Relaxed point defects in RhPd6Ca (P63/mmc)

Each is one defect in a periodic cell, named by the atoms that it adds and removes. Nearby atoms may have rearranged, and its site needn't be the most stable one. Unless it was free, the lattice is the bulk crystal's, which may come from another functional.

One interstitial C atom (CCa2Pd12Rh2, net moment 1.1 μB), relaxed in r2SCAN with the lattice free:
17
Lattice="-2.7889 -4.9735 -0.0761 -5.5777 0 0 0 -0.1431 -9.3524" pbc="T T T"
C -2.789 -3.834 -8.475
Pd -6.979 -4.104 -7.014
Pd -4.176 -4.104 -7.014
Pd -5.578 -1.617 -7.034
Ca -2.789 -1.584 -7.032
Pd -5.578 -5.008 -4.776
Rh -2.789 -5.044 -4.729
Pd -4.184 -2.518 -4.736
Pd -1.393 -2.518 -4.736
Pd -2.789 -3.456 -2.496
Ca -5.578 -3.428 -2.427
Pd -4.18 -0.949 -2.426
Pd -1.397 -0.949 -2.426
Rh -5.578 -0.137 -0.212
Pd -4.181 -2.483 -0.054
Pd -1.396 -2.483 -0.054
Pd -2.789 -0.01 -0.055
